Relaxed point defects in AgPtPd2S4 (P42/m)

Each is one defect in a periodic cell, named by the atoms that it adds and removes. Nearby atoms may have rearranged, and its site needn't be the most stable one. Unless it was free, the lattice is the bulk crystal's, which may come from another functional.

One S vacancy (Ag6Pd12Pt6S23), relaxed in r2SCAN:
47
Lattice="0 6.6834 -6.5938 6.6834 0 -6.5938 -6.6834 -6.6834 -6.5938" pbc="T T T"
Pt -3.296 -0.019 -16.5
S -2.21 1.294 -14.965
Ag -0.05 -0.012 -14.828
S 1.249 2.184 -14.758
S -1.28 -2.243 -14.685
Pt 0.062 -3.369 -13.159
Pd -3.04 -1.83 -13.173
Pd 3.014 1.817 -13.218
Pd 3.627 4.822 -13.197
S -1.282 -2.201 -11.662
S 1.26 2.189 -11.69
Ag -0.05 0.022 -11.551
S 5.37 4.473 -11.648
S 2.133 -1.318 -11.464
S -4.582 -1.239 -11.487
S -2.08 -5.424 -11.445
Ag 0.927 -5.315 -11.429
S 4.467 1.277 -11.441
S -2.236 1.362 -11.435
Pd 1.784 -3.077 -9.963
Pd -1.816 -3.649 -9.909
Pd -4.887 -3.015 -9.908
Pt 3.318 -0.042 -9.922
Pt -3.418 0.056 -9.942
Pd 4.862 3.001 -9.909
Pd -1.813 3.089 -9.904
Pd 1.797 3.624 -9.899
S -4.538 -1.26 -8.403
S 2.162 -1.335 -8.406
S 4.507 1.234 -8.378
S -2.217 1.323 -8.403
S 2.198 5.387 -8.382
Ag -0.015 0.016 -8.276
S -1.324 -2.157 -8.151
S -5.389 -4.473 -8.09
S 1.308 2.17 -8.109
S -1.278 4.498 -8.097
Pd -3.683 -4.812 -6.612
Pt -0.029 -3.32 -6.626
Pd -3.08 -1.778 -6.629
Pd 3.079 1.77 -6.581
Pt 0.003 3.326 -6.577
S -1.308 -2.146 -5.097
S 1.323 2.179 -5.063
Ag 0.012 0.013 -4.953
S 2.196 -1.313 -4.828
Ag 0.026 -0.001 -1.619
